Relaxed structures from a DFT study of these cases:
- an O vacancy near the interface of amorphous SiO2 on amorphous InGaZnO4
- an O vacancy with added 2 H near the interface of amorphous SiO2 on amorphous InGaZnO4

They can include metastable forms and reference structures, such as a clean host or a free molecule. Learned potentials proposed many of the starting structures, and made any amorphous part.

A periodic cell (Ga20H2In20O149Si35Zn20, charge +2), relaxed in r2SCAN:
246
Lattice="11 0 0 0 11 0 0 0 26.3236" pbc="T T T"
O 6.88 4.606 0.006
Si 9.301 10.158 0.09
O 7.609 10.038 0.162
O 4.637 10.337 0.273
O 6.706 1.968 0.396
O 9.742 0.623 0.46
Zn 0.493 5.851 0.54
O 1.552 7.542 0.49
Zn 8.823 2.225 0.643
O 4.629 3.843 0.573
Ga 6.272 0.235 0.698
O 2.117 2.609 0.714
O 1.943 10.488 0.77
In 5.428 5.865 0.934
O 9.604 6.063 1.04
O 6.751 7.479 1.172
O 9.99 9.111 1.157
Ga 0.868 8.894 1.811
Zn 3.003 3.989 1.939
In 8.731 7.612 1.996
In 1.797 1.141 2.154
O 9.045 3.338 2.194
O 1.075 4.881 2.226
Zn 4.498 9.594 2.402
O 6.076 10.965 2.474
O 4.32 5.549 2.692
O 2.54 8.597 2.776
Ga 10.643 3.824 2.898
O 10.846 7.634 3.129
O 0.655 10.45 3.098
O 3.444 0.075 3.203
O 6.018 3.047 3.167
O 0.486 2.264 3.399
O 3.173 2.679 3.389
Zn 7.868 2.701 3.544
Zn 3.557 7.154 3.608
Ga 5.565 4.686 3.82
O 8.143 8.639 3.768
Zn 7.381 10.43 3.838
In 4.993 1.367 3.88
Zn 0.782 6.084 3.862
O 7.045 5.814 4.032
O 4.997 8.451 3.962
Ga 2.19 9.997 4.08
O 8.557 0.96 4.228
O 10.245 4.799 4.522
In 10.644 0.768 4.606
Zn 6.605 7.604 4.619
O 2.391 6.327 4.934
In 9.952 8.315 4.89
Ga 2.521 2.388 5.092
O 6.085 0.059 5.196
O 1.785 0.711 5.321
O 4.789 4.81 5.493
O 7.333 3.339 5.556
In 8.287 5.235 5.646
O 2.626 9.15 5.63
Zn 4.926 9.495 5.709
O 10.739 9.982 5.738
O 4.262 2.122 5.834
O 1.831 3.742 6.177
Zn 10.837 3.853 6.216
Ga 3.117 5.098 6.236
O 0.22 7.176 6.234
In 7.963 1.382 6.3
O 10.16 2.025 6.275
O 8.596 7.319 6.272
Ga 1.97 7.664 6.484
O 6.031 7.991 6.602
Ga 5.638 3.618 6.686
O 8.177 10.463 7.18
In 1.942 10.636 7.159
O 9.51 4.966 7.408
O 3.149 6.53 7.421
O 4.196 10.271 7.362
Ga 4.494 1.09 7.474
O 6.155 1.93 7.484
Ga 7.577 8.678 7.45
Zn 10.05 10.049 7.528
O 6.631 5.013 7.647
Ga 10.1 6.829 7.682
Zn 5.299 6.68 7.946
O 4.021 4.035 7.954
O 2.761 1.392 8.092
O 1.721 8.75 8.219
Zn 10.449 1.86 8.282
O 0.321 0.136 8.44
O 8.524 2.326 8.36
O 9.342 8.394 8.491
Ga 2.485 3.109 8.583
Ga 7.967 4.117 8.691
O 0.653 3.373 8.855
O 0.384 6.304 8.97
Ga 6.815 1.516 9.224
O 6.835 9.044 9.151
In 4.789 9.613 9.316
In 2.337 7.065 9.449
O 5.078 0.708 9.455
O 4.444 7.601 9.523
Ga 10.777 4.762 9.732
O 6.673 3.24 9.948
Zn 4.955 4.239 9.856
Zn 1.098 9.747 9.942
O 8.936 4.921 10.085
In 8.609 9.78 10.069
O 3.301 3.031 10.338
O 7.724 0.583 10.515
O 6.131 5.778 10.637
O 3.312 5.64 10.702
O 3.036 10.145 10.66
O 10.47 10.268 10.845
In 3.558 1.113 11.03
O 1.515 8.058 11.225
O 0.534 4.885 11.438
Ga 4.72 6.635 11.422
O 9.748 2.318 11.488
Ga 7.774 5.631 11.505
Zn 2.38 4.171 11.591
H 6.602 9.093 11.57
H 7.65 7.972 11.749
In 7.676 2.291 11.798
O 7.532 8.962 11.835
Ga 10.67 0.774 11.898
O 1.427 1.424 12.009
O 5.6 1.696 12.09
O 4.793 8.33 12.266
Zn 10.451 3.728 12.606
In 0.562 6.734 12.551
O 7.518 4.17 12.666
In 2.778 9.166 12.666
O 3.653 0.488 13.227
O 4.669 5.468 13.175
Zn 8.644 7.041 13.32
O 9.737 10.79 13.362
Si 5.191 1.007 13.505
O 2.529 3.984 13.529
O 2.364 6.711 13.524
O 10.251 8.143 13.468
O 10.203 5.409 13.699
O 6.147 10.627 13.703
O 1.202 9.947 13.763
Ga 5.576 8.818 13.893
In 1.948 1.855 13.994
Si 3.227 5.422 13.989
O 8.211 1.928 14.098
O 10.869 2.514 14.086
In 6.021 3.987 14.101
Si 10.663 9.613 14.058
Zn 7.962 0.025 14.195
O 6.96 7.772 14.465
O 5.303 2.145 14.626
O 3.964 8.986 14.757
Si 9.518 2.371 14.98
Si 9.861 5.266 15.297
O 9.176 3.837 15.599
O 6.434 5.291 15.552
O 3.521 5.5 15.57
O 8.788 6.474 15.573
O 10.191 9.704 15.634
Si 7.157 6.677 15.717
O 2.256 1.891 15.944
O 9.848 1.302 16.147
O 0.21 5.46 16.13
Si 4.005 9.553 16.298
O 5.342 10.485 16.336
O 7.882 10.685 16.417
Si 9.528 10.795 16.634
O 2.699 10.389 16.688
O 4.509 3.593 17.016
Si 3.703 4.983 17.09
O 6.711 7.386 17.085
Si 2.481 0.935 17.197
Si 6.507 0.058 17.29
O 4.266 8.362 17.331
O 6.329 1.652 17.463
O 2.215 4.836 17.727
Si 0.685 5.365 17.675
Si 4.991 2.421 18.007
O 4.614 5.95 18.024
Si 5.359 7.375 18
O 3.787 1.343 18.085
O 1.212 0.977 18.184
O 9.963 10.613 18.157
O 0.585 6.876 18.257
O 10.672 4.394 18.481
O 6.535 10.359 18.737
Si 10.898 0.64 19.032
O 10.017 1.97 19.294
O 5.357 3.056 19.447
O 5.864 7.928 19.442
O 2.584 7.954 19.619
Si 1.113 7.284 19.724
Si 10.366 3.468 19.779
Si 5.898 9.489 19.951
O 4.339 9.831 20.241
O 3.134 4.039 20.438
O 0.302 10.965 20.421
O 0.144 8.342 20.47
O 1.214 5.924 20.576
O 0.687 3.383 20.706
Si 4.707 3.836 20.695
O 9.143 4.062 20.677
Si 3.319 8.73 20.843
O 5.327 5.323 20.898
Si 1.755 4.508 21.114
Si 0.608 9.663 21.308
O 6.682 9.767 21.319
O 2.181 9.515 21.674
O 4.05 7.603 21.757
O 4.924 2.979 22.042
Si 5.046 6.377 22.094
Si 8.82 3.966 22.262
O 7.515 3.06 22.523
O 6.48 6.992 22.467
O 1.931 4.708 22.701
O 10.835 9.807 22.697
O 8.902 8.068 22.849
Si 6.744 10.388 22.834
O 6.07 0.852 22.927
Si 6.095 2.453 23.016
O 10.143 3.423 23.013
O 8.561 5.431 22.952
O 8.333 10.63 23.095
Si 7.884 6.884 23.214
O 4.405 5.535 23.347
Si 9.44 9.504 23.405
Si 2.941 5.067 23.897
O 6.075 9.423 23.927
O 5.758 2.952 24.523
Si 10.561 3.459 24.58
O 2.411 6.368 24.728
O 0.73 2.366 24.808
O 2.98 3.711 24.792
O 7.638 6.919 24.831
O 9.7 9.491 24.993
O 2.848 9.128 25.081
O 2.995 0.96 25.169
O 10.915 4.953 25.169
Si 2.232 2.407 25.424
O 9.133 3.208 25.351
In 8.733 5.296 25.697
Si 2.776 7.612 25.705
In 6.29 8.432 25.661
Si 3.084 10.509 25.93
Si 5.931 3.285 26.091
O 4.335 7.353 26.219

A periodic cell (Ga20H2In20O149Si35Zn20, charge +4), relaxed in r2SCAN:
246
Lattice="11 0 0 0 11 0 0 0 26.3236" pbc="T T T"
Si 9.312 10.007 0.128
O 6.727 1.862 0.195
Zn 8.76 2.069 0.315
O 7.645 10.004 0.264
O 9.87 0.492 0.525
Zn 0.549 5.722 0.466
O 1.573 7.439 0.516
O 4.604 10.319 0.488
O 1.896 2.442 0.631
O 4.634 3.647 0.586
Ga 6.271 0.187 0.773
O 1.905 10.367 0.772
In 5.432 5.749 0.983
O 9.653 5.864 1.093
O 6.814 7.341 1.103
O 9.996 8.95 1.157
In 0.741 0.904 1.544
O 9.036 3.153 1.905
Zn 2.942 3.653 1.885
Ga 0.837 8.651 1.881
In 8.727 7.427 2.018
O 1.109 4.75 2.152
Zn 4.307 9.318 2.265
O 6.502 0.464 2.551
Ga 10.576 3.767 2.699
O 4.342 5.385 2.708
O 2.488 8.527 2.836
Zn 7.816 2.216 2.997
O 10.856 7.47 3.131
O 0.526 10.317 3.078
O 0.311 2.126 3.161
O 3.345 2.637 3.444
O 3.81 10.721 3.543
Zn 3.564 6.996 3.57
O 6.247 3.002 3.69
O 5.087 8.207 3.703
O 8.218 8.623 3.686
Zn 0.867 5.932 3.818
In 5.031 1.331 3.945
Ga 5.589 4.668 3.903
O 7.073 5.818 3.89
Zn 7.457 10.363 3.872
Ga 2.144 10.121 4.004
O 8.495 0.996 4.391
O 10.333 4.646 4.378
In 10.579 0.842 4.656
Zn 6.729 7.606 4.685
In 10.034 8.342 4.85
O 2.402 6.298 4.956
Ga 2.574 2.309 5.051
O 1.663 0.702 5.212
Zn 4.587 9.399 5.244
In 8.537 5.291 5.287
O 6.155 10.635 5.302
O 4.796 4.771 5.577
O 2.602 9.25 5.645
O 10.582 10.063 5.834
O 4.207 1.849 5.854
O 1.817 3.683 6.052
O 8.702 7.228 6.054
O 7.462 3.732 6.23
Zn 10.9 3.835 6.301
Ga 3.081 5.047 6.266
O 0.294 7.307 6.259
In 8 1.659 6.401
O 10.143 2.061 6.369
Ga 2.044 7.703 6.515
O 5.941 8.052 6.464
Ga 5.601 3.77 6.924
Ga 6.507 9.738 7.047
In 1.543 10.635 7.087
O 9.609 5.053 7.275
O 3.192 6.53 7.423
O 7.937 10.811 7.425
O 4.713 10.198 7.509
Ga 4.446 1.029 7.553
O 6.041 2.034 7.604
Ga 10.081 6.951 7.643
Zn 9.672 9.965 7.558
O 3.785 3.916 7.885
Zn 5.253 6.842 7.852
O 2.65 1.178 8.049
O 6.301 5.125 8.103
Ga 8.088 4.303 8.175
O 1.871 8.837 8.258
O 0.044 0.067 8.474
Zn 10.269 1.806 8.475
O 8.417 2.458 8.506
Ga 2.326 2.906 8.562
O 9.513 8.404 8.665
O 0.537 3.325 8.775
O 0.463 6.263 8.868
O 6.755 9.124 9.214
Ga 6.762 1.662 9.378
H 6.737 8.165 9.365
In 2.369 7.028 9.457
O 4.992 0.803 9.613
O 4.465 7.635 9.562
In 4.635 9.688 9.613
Zn 4.691 4.195 9.704
Ga 10.765 4.785 9.667
O 8.896 4.907 9.836
Zn 1.015 9.676 9.933
O 6.419 3.391 10.166
O 3.11 2.962 10.288
In 8.663 9.637 10.259
O 7.712 0.531 10.526
O 3.505 5.553 10.652
O 2.929 10.185 10.823
Ga 7.403 4.801 10.959
O 6.544 6.372 10.959
O 10.531 10.269 10.991
In 3.49 1.156 11.214
O 1.493 7.984 11.203
O 0.495 4.879 11.392
Ga 4.82 6.675 11.447
H 7.519 7.537 11.383
O 9.771 2.262 11.539
Zn 2.341 4.178 11.573
O 8.184 8.204 11.727
Ga 10.763 0.768 12.003
O 1.452 1.545 12.11
In 7.783 1.982 12.07
O 5.674 1.768 12.204
O 4.723 8.391 12.256
Zn 10.361 3.769 12.611
O 7.66 4.064 12.617
In 0.531 6.716 12.564
In 2.71 9.061 12.744
O 4.732 5.497 13.135
O 3.691 0.653 13.354
O 2.558 4.058 13.507
O 2.409 6.761 13.456
Zn 8.673 7.723 13.503
O 9.728 10.795 13.481
Si 5.241 1.094 13.617
O 10.102 5.512 13.614
O 10.495 8.214 13.693
O 6.212 10.701 13.744
Ga 5.566 8.926 13.814
O 1.28 10.149 13.798
Si 3.287 5.478 13.956
In 1.963 1.955 14.1
O 10.868 2.607 14.135
In 6.117 4.031 14.067
O 8.247 1.934 14.235
Si 10.782 9.739 14.2
Zn 7.982 0.033 14.479
O 6.952 7.895 14.451
O 5.422 2.226 14.732
O 4.003 9.062 14.767
Si 9.556 2.47 15.08
Si 9.838 5.403 15.238
O 6.472 5.377 15.484
O 3.58 5.585 15.528
O 9.167 3.97 15.583
O 8.792 6.626 15.556
Si 7.157 6.77 15.699
O 10.337 9.849 15.774
O 0.21 5.599 16.046
O 2.211 2.02 16.052
O 9.881 1.43 16.275
Si 4.057 9.632 16.311
O 5.428 10.521 16.379
O 7.964 10.735 16.528
O 2.767 10.507 16.658
Si 9.616 10.908 16.768
O 4.54 3.661 16.976
Si 3.729 5.048 17.052
O 6.688 7.467 17.058
Si 2.526 1.016 17.253
Si 6.551 0.114 17.375
O 4.256 8.438 17.355
O 6.388 1.712 17.496
O 2.222 4.914 17.641
Si 0.7 5.461 17.595
Si 5.045 2.513 17.988
O 4.625 6.009 18.008
Si 5.353 7.441 18.002
O 3.856 1.423 18.1
O 0.619 6.945 18.244
O 1.304 0.972 18.291
O 10.023 10.674 18.283
O 10.686 4.469 18.375
O 6.565 10.429 18.826
Si 10.97 0.711 19.132
O 10.075 2.043 19.272
O 5.402 3.2 19.4
O 5.88 7.97 19.443
O 2.615 7.995 19.643
Si 10.405 3.561 19.69
Si 1.123 7.364 19.718
Si 5.917 9.511 20.004
O 4.363 9.861 20.299
O 3.185 4.24 20.416
O 0.167 8.462 20.427
O 0.335 0.089 20.557
O 0.739 3.487 20.6
O 9.155 4.135 20.561
O 1.183 6.035 20.629
Si 4.746 3.937 20.664
Si 3.34 8.754 20.882
O 5.437 5.38 20.956
Si 1.772 4.61 21.085
Si 0.64 9.723 21.346
O 6.685 9.707 21.4
O 2.204 9.534 21.723
O 4.064 7.618 21.797
O 4.912 2.986 21.958
Si 8.817 3.977 22.131
Si 5.061 6.401 22.152
O 7.522 3.057 22.407
O 1.92 4.687 22.695
O 6.448 7.042 22.652
O 10.862 9.802 22.744
O 8.558 5.423 22.845
O 8.907 8.076 22.821
O 6.075 0.861 22.882
Si 6.097 2.464 22.914
O 10.164 3.431 22.853
Si 6.751 10.399 22.88
O 8.345 10.638 23.137
Si 7.937 6.86 23.205
O 4.392 5.507 23.357
Si 9.448 9.496 23.397
Si 2.936 5.018 23.891
O 6.09 9.529 24.074
O 5.744 2.988 24.415
Si 10.577 3.406 24.41
O 0.723 2.274 24.644
O 2.956 3.651 24.794
O 2.423 6.298 24.772
O 7.806 6.863 24.843
O 9.685 9.45 25
O 9.125 3.117 25.139
O 10.908 4.855 25.116
O 2.936 9.061 25.149
O 3.005 0.88 25.182
Si 2.194 2.325 25.349
In 6.391 8.303 25.627
In 8.749 5.174 25.714
Si 2.815 7.534 25.745
Si 5.905 3.209 25.993
Si 3.093 10.457 25.984
O 6.852 4.524 26.292
O 4.361 7.276 26.294

A periodic cell (Ga20H2In20O149Si35Zn20, charge +4), relaxed in r2SCAN:
246
Lattice="11 0 0 0 11 0 0 0 26.3236" pbc="T T T"
O 6.868 4.557 0.001
Si 9.365 10.078 0.11
O 7.696 10.076 0.203
O 4.61 10.306 0.333
O 6.749 1.918 0.367
Zn 8.798 2.106 0.367
Zn 0.556 5.781 0.45
O 9.927 0.554 0.541
O 1.652 7.44 0.542
O 1.954 2.432 0.646
O 4.642 3.711 0.627
Ga 6.257 0.184 0.689
O 1.872 10.319 0.713
In 5.467 5.819 0.992
O 9.665 5.98 1.042
O 6.808 7.444 1.132
O 10.049 9.024 1.141
In 0.827 0.894 1.58
O 9.142 3.269 1.893
Zn 2.954 3.688 1.87
Ga 0.935 8.714 1.857
In 8.756 7.543 1.969
O 1.156 4.804 2.132
Zn 4.503 9.654 2.448
O 6.126 0.041 2.482
Ga 10.692 3.789 2.713
O 4.366 5.572 2.713
O 2.572 8.637 2.862
Zn 7.948 2.513 3.101
O 10.915 7.525 3.095
O 0.539 10.346 3.111
O 0.411 2.155 3.192
O 3.512 0.133 3.262
O 6.22 3.036 3.505
O 3.443 2.983 3.575
Zn 3.656 7.178 3.599
O 8.229 8.674 3.689
Zn 0.914 5.999 3.784
Zn 7.384 10.397 3.823
In 5.017 1.386 3.914
Ga 5.478 4.661 3.89
O 6.994 5.809 3.941
O 5.117 8.458 3.941
Ga 2.186 10.17 4.027
O 8.503 1.018 4.194
O 10.356 4.661 4.375
In 10.564 0.834 4.626
Zn 6.779 7.624 4.722
In 10.054 8.356 4.812
O 2.44 6.364 4.936
Ga 2.562 2.358 5.033
O 6.157 0.058 5.241
In 8.496 5.232 5.248
O 1.639 0.775 5.265
O 4.775 4.79 5.596
Zn 4.806 9.503 5.598
O 2.696 9.341 5.681
O 10.608 10.064 5.824
O 4.191 1.916 5.887
O 8.724 7.19 5.986
O 1.787 3.683 6.129
O 7.382 3.607 6.173
Zn 10.841 3.758 6.246
Ga 3.05 5.079 6.237
O 0.312 7.321 6.226
In 7.775 1.463 6.275
O 9.977 2.015 6.32
Ga 2.065 7.75 6.467
O 6.04 8.025 6.573
Ga 5.522 3.705 6.917
In 1.536 10.65 7.088
O 9.553 4.998 7.205
O 3.192 6.557 7.405
O 7.965 10.689 7.401
Ga 4.456 0.948 7.503
Ga 10.062 6.91 7.568
Ga 6.69 9.417 7.603
Zn 9.738 9.931 7.558
O 4.86 10.146 7.593
O 5.968 1.993 7.703
O 3.752 3.939 7.891
Zn 5.222 6.771 7.859
O 2.697 1.127 8.094
Ga 8.049 4.205 8.076
O 6.302 5.077 8.073
O 1.823 8.817 8.234
Zn 10.162 1.764 8.388
O 0.052 0.077 8.486
O 8.335 2.4 8.526
Ga 2.275 2.891 8.451
O 9.479 8.351 8.615
O 0.475 3.266 8.723
O 0.427 6.205 8.809
Ga 6.716 1.631 9.444
In 2.312 7.002 9.407
O 6.753 8.963 9.405
Ga 10.729 4.733 9.617
O 4.415 7.556 9.617
Zn 4.59 4.113 9.719
O 8.853 4.893 9.749
O 4.993 0.721 9.804
In 4.742 9.609 9.815
Zn 0.981 9.632 9.905
H 6.596 6.845 10.112
O 3.002 2.924 10.231
O 6.327 3.378 10.183
In 8.614 9.55 10.263
O 7.698 0.494 10.576
O 3.404 5.493 10.645
O 2.872 10.094 10.819
Ga 7.437 4.676 10.896
O 6.473 6.304 10.917
O 10.49 10.197 10.978
In 3.319 1.095 11.116
O 1.46 7.933 11.191
O 0.415 4.853 11.364
O 9.791 2.241 11.516
Zn 2.237 4.108 11.543
Ga 4.646 6.637 11.468
H 7.551 7.58 11.563
O 8.294 8.14 11.835
Ga 10.731 0.713 11.957
O 1.4 1.51 12.091
In 7.855 1.93 12.102
O 4.722 8.384 12.225
O 5.808 2.017 12.395
Zn 10.294 3.769 12.616
O 7.758 4.098 12.582
In 0.517 6.683 12.553
In 2.666 9.034 12.74
O 4.728 5.463 13.078
O 3.715 0.702 13.226
O 2.426 6.724 13.421
O 2.544 4.019 13.469
O 9.717 10.791 13.485
Si 5.234 1.131 13.634
O 10.115 5.513 13.638
Zn 8.732 7.69 13.64
O 10.558 8.218 13.729
O 6.2 10.719 13.685
Ga 5.552 8.944 13.796
O 1.284 10.196 13.8
Si 3.289 5.425 13.925
In 6.131 3.883 13.996
In 1.943 1.92 14.073
O 10.851 2.615 14.136
Si 10.793 9.756 14.212
O 8.23 1.951 14.27
O 6.904 7.879 14.439
Zn 7.96 0.035 14.481
O 3.977 9.086 14.728
O 5.33 2.165 14.853
Si 9.557 2.476 15.102
Si 9.828 5.398 15.254
O 6.461 5.306 15.363
O 3.579 5.514 15.5
O 8.746 6.614 15.521
O 9.164 3.969 15.612
Si 7.092 6.709 15.649
O 10.347 9.862 15.784
O 2.224 2.009 16.018
O 0.179 5.624 16.074
O 9.882 1.433 16.29
Si 4.045 9.63 16.287
O 5.43 10.5 16.348
O 7.961 10.732 16.507
O 2.756 10.5 16.641
Si 9.611 10.911 16.776
O 4.538 3.645 17.029
Si 3.699 5.011 17.045
O 6.639 7.366 17.029
Si 2.515 1.012 17.233
O 4.244 8.424 17.312
Si 6.542 0.098 17.359
O 6.377 1.689 17.515
O 2.188 4.867 17.616
Si 0.682 5.456 17.615
Si 5.034 2.482 18.022
O 4.554 6.002 18.003
Si 5.315 7.413 17.985
O 3.837 1.396 18.1
O 1.268 0.985 18.241
O 0.645 6.942 18.255
O 9.996 10.681 18.295
O 10.657 4.482 18.403
O 6.575 10.388 18.792
Si 10.961 0.722 19.125
O 10.063 2.049 19.286
O 5.867 7.95 19.414
O 5.394 3.127 19.455
O 2.644 7.995 19.643
Si 10.381 3.567 19.717
Si 1.155 7.36 19.726
Si 5.933 9.489 19.985
O 4.388 9.856 20.297
O 3.174 4.175 20.42
O 0.195 8.46 20.423
O 0.371 0.093 20.532
O 0.717 3.49 20.62
O 9.135 4.138 20.596
O 1.221 6.029 20.631
Si 4.734 3.901 20.7
O 5.406 5.36 20.948
Si 3.363 8.753 20.887
Si 1.776 4.592 21.096
Si 0.666 9.73 21.332
O 6.725 9.704 21.363
O 2.228 9.542 21.716
O 4.078 7.616 21.802
O 4.903 3.005 22.034
Si 5.069 6.389 22.15
Si 8.814 3.994 22.174
O 7.506 3.097 22.463
O 6.473 7.024 22.602
O 1.936 4.673 22.701
O 10.88 9.816 22.718
Si 6.78 10.402 22.845
O 6.096 0.863 22.854
O 10.159 3.426 22.878
O 8.588 5.444 22.896
O 8.922 8.091 22.852
Si 6.1 2.463 22.967
O 8.369 10.656 23.108
Si 7.937 6.882 23.224
O 4.404 5.507 23.368
Si 9.474 9.523 23.392
Si 2.951 4.999 23.899
O 6.118 9.516 24.017
Si 10.565 3.417 24.439
O 5.774 2.911 24.504
O 0.709 2.291 24.684
O 2.979 3.625 24.79
O 2.413 6.264 24.784
O 7.76 6.892 24.855
O 9.755 9.523 24.985
O 2.954 0.855 25.144
O 10.903 4.871 25.125
O 2.911 9.03 25.085
O 9.109 3.139 25.165
Si 2.196 2.312 25.351
In 6.348 8.354 25.628
In 8.754 5.213 25.709
Si 2.846 7.52 25.717
Si 3.08 10.421 25.929
Si 5.923 3.234 26.071
O 4.413 7.261 26.186

A periodic cell (Ga20H2In20O149Si35Zn20, charge +3, net moment 1 μB), relaxed in r2SCAN:
246
Lattice="11 0 0 0 11 0 0 0 26.3236" pbc="T T T"
Si 9.322 10.174 0.084
O 7.629 10.066 0.17
O 4.628 10.357 0.273
O 6.727 1.988 0.398
O 9.789 0.632 0.457
Zn 0.511 5.86 0.491
O 1.573 7.548 0.487
Zn 8.84 2.222 0.598
O 4.639 3.85 0.563
Ga 6.276 0.254 0.673
O 2.096 2.604 0.695
O 1.935 10.48 0.752
In 5.446 5.886 0.901
O 9.626 6.062 1.016
O 10.012 9.121 1.145
O 6.769 7.497 1.165
Ga 0.873 8.902 1.796
Zn 3.014 4.003 1.882
In 8.756 7.617 1.971
In 1.76 1.13 2.117
O 9.112 3.317 2.16
O 1.106 4.89 2.186
Zn 4.467 9.643 2.352
O 6.063 0.012 2.453
O 4.318 5.593 2.651
O 2.524 8.628 2.783
Ga 10.703 3.814 2.856
O 10.846 7.649 3.121
O 0.644 10.472 3.109
O 3.421 0.123 3.185
O 6.06 3.1 3.164
O 3.23 2.749 3.371
O 0.569 2.294 3.477
Zn 7.901 2.705 3.489
Zn 3.57 7.19 3.578
O 8.18 8.692 3.728
In 4.993 1.423 3.82
Ga 5.557 4.738 3.769
Zn 0.804 6.108 3.808
Zn 7.398 10.471 3.771
O 7.045 5.872 3.927
O 4.989 8.524 3.912
Ga 2.194 10.026 4.087
O 8.588 0.981 4.176
O 10.29 4.786 4.477
Zn 6.621 7.682 4.498
In 10.649 0.769 4.637
O 2.404 6.319 4.901
In 9.978 8.378 4.881
Ga 2.5 2.392 5.016
O 6.121 0.161 5.16
O 1.808 0.717 5.335
In 8.37 5.294 5.441
O 4.809 4.893 5.469
O 7.379 3.379 5.56
O 2.674 9.168 5.634
Zn 4.962 9.581 5.666
O 4.272 2.175 5.811
O 10.817 9.993 5.795
In 7.867 1.338 6.236
O 1.806 3.694 6.197
Zn 10.809 3.79 6.175
Ga 3.094 5.07 6.189
O 0.251 7.189 6.206
O 8.639 7.322 6.234
O 10.08 1.989 6.317
Ga 1.996 7.667 6.447
O 6.091 8.076 6.466
Ga 5.664 3.623 6.585
O 8.192 10.428 7.036
In 1.944 10.62 7.163
O 9.516 4.988 7.287
O 3.168 6.521 7.378
Ga 7.612 8.684 7.425
O 4.268 10.333 7.359
Ga 4.494 1.163 7.458
O 6.149 2.006 7.533
Zn 5.278 6.639 7.497
O 6.584 5.047 7.581
Ga 10.133 6.865 7.65
Zn 10.014 10.079 7.567
O 3.91 4.025 7.85
O 2.755 1.364 8.118
O 1.797 8.71 8.235
Zn 10.353 1.805 8.316
Ga 2.327 3.104 8.402
Ga 8.095 4.225 8.359
O 0.324 0.122 8.482
O 8.457 2.397 8.453
O 9.348 8.389 8.485
O 0.525 3.362 8.786
O 0.424 6.289 8.946
O 6.863 9.057 9.139
O 4.643 7.583 9.221
Ga 6.821 1.686 9.335
In 4.89 9.717 9.3
O 5.094 0.84 9.523
In 2.424 7.03 9.451
Zn 4.678 4.221 9.677
Ga 10.767 4.773 9.725
H 5.353 7.277 9.833
O 8.888 4.942 9.938
Zn 1.053 9.66 9.88
O 6.492 3.529 9.977
O 3.105 3.056 10.226
In 8.552 9.557 10.281
O 7.761 0.545 10.499
O 3.076 10.102 10.536
O 3.519 5.615 10.703
In 3.389 1.127 10.864
O 10.475 10.157 10.889
Ga 7.367 4.846 11.05
O 6.302 6.301 11.05
O 1.592 8.03 11.253
O 0.526 4.883 11.427
H 7.402 7.536 11.45
O 9.819 2.28 11.504
Zn 2.348 4.155 11.589
Ga 10.713 0.702 11.824
O 8.15 8.1 11.776
Ga 4.688 6.397 11.948
O 1.442 1.355 11.953
In 7.856 1.972 12.042
O 5.776 1.797 12.188
O 4.664 8.224 12.329
Zn 10.448 3.745 12.635
O 7.661 4.035 12.649
In 0.624 6.734 12.588
In 2.795 9.321 12.588
O 3.724 0.443 13.04
O 4.712 5.108 13.313
O 2.486 6.403 13.391
O 9.692 10.776 13.408
Si 5.231 0.955 13.456
O 2.5 3.745 13.517
Zn 8.7 7.601 13.538
O 10.159 5.5 13.634
O 6.208 10.572 13.638
O 10.518 8.22 13.675
O 1.268 10.23 13.796
Ga 5.532 8.82 13.852
In 1.909 1.648 13.991
O 10.854 2.496 14.106
Si 3.212 5.124 14.057
In 6.219 3.718 14.196
Si 10.764 9.758 14.156
O 8.184 1.918 14.256
Zn 7.944 10.982 14.405
O 6.893 7.734 14.453
O 5.278 1.969 14.7
O 3.947 9.039 14.757
Si 9.548 2.417 15.058
Si 9.86 5.351 15.242
O 6.493 5.199 15.507
O 8.779 6.553 15.54
O 9.176 3.918 15.552
O 3.445 5.375 15.614
Si 7.131 6.619 15.699
O 10.316 9.855 15.731
O 2.269 1.817 15.934
O 0.203 5.512 16.096
O 9.842 1.407 16.278
Si 4.022 9.535 16.318
O 5.392 10.429 16.359
O 7.931 10.693 16.462
O 2.719 10.354 16.745
Si 9.575 10.881 16.742
O 4.494 3.548 17.065
O 6.676 7.294 17.073
Si 2.488 0.905 17.224
Si 3.655 4.916 17.15
Si 6.522 0.035 17.332
O 4.264 8.306 17.306
O 6.334 1.626 17.498
Si 0.651 5.395 17.66
O 2.155 4.796 17.759
O 4.57 5.91 18.048
Si 5.337 7.325 18.008
O 3.793 1.303 18.12
Si 4.991 2.384 18.057
O 1.21 0.983 18.196
O 0.598 6.91 18.233
O 9.955 10.658 18.265
O 10.602 4.452 18.452
O 6.583 10.325 18.763
Si 10.922 0.693 19.105
O 10.029 2.018 19.318
O 5.867 7.898 19.43
O 5.362 3.028 19.486
O 2.605 7.983 19.598
Si 1.125 7.333 19.701
Si 10.347 3.533 19.772
Si 5.925 9.451 19.966
O 4.373 9.822 20.243
O 3.145 4.089 20.423
O 0.166 8.414 20.426
O 0.353 0.041 20.494
O 1.219 5.984 20.572
O 0.687 3.457 20.668
Si 4.707 3.84 20.715
O 9.123 4.114 20.67
Si 3.34 8.73 20.841
O 5.363 5.311 20.915
Si 1.764 4.565 21.096
Si 0.642 9.694 21.323
O 6.711 9.72 21.33
O 4.059 7.587 21.742
O 2.212 9.516 21.681
O 4.886 2.982 22.065
Si 5.062 6.373 22.102
Si 8.805 3.984 22.254
O 7.49 3.09 22.503
O 6.486 7.006 22.479
O 1.938 4.734 22.686
O 10.866 9.797 22.712
O 8.916 8.076 22.837
Si 6.768 10.393 22.824
O 6.088 0.855 22.872
Si 6.086 2.452 23.004
O 10.134 3.419 22.978
O 8.565 5.439 22.974
O 8.358 10.641 23.078
Si 7.896 6.899 23.216
O 4.415 5.537 23.355
Si 9.457 9.509 23.398
Si 2.945 5.073 23.891
O 6.094 9.459 23.94
O 5.756 2.921 24.522
Si 10.56 3.458 24.543
O 2.417 6.369 24.731
O 0.725 2.362 24.775
O 2.972 3.714 24.784
O 7.66 6.944 24.834
O 9.701 9.497 24.989
O 10.921 4.949 25.135
O 2.853 9.134 25.062
O 2.987 0.962 25.152
O 9.131 3.213 25.315
Si 2.22 2.406 25.401
In 8.747 5.301 25.672
Si 2.791 7.62 25.694
In 6.319 8.449 25.657
Si 3.079 10.513 25.91
Si 5.94 3.292 26.078
O 4.353 7.374 26.2
O 6.884 4.619 26.295
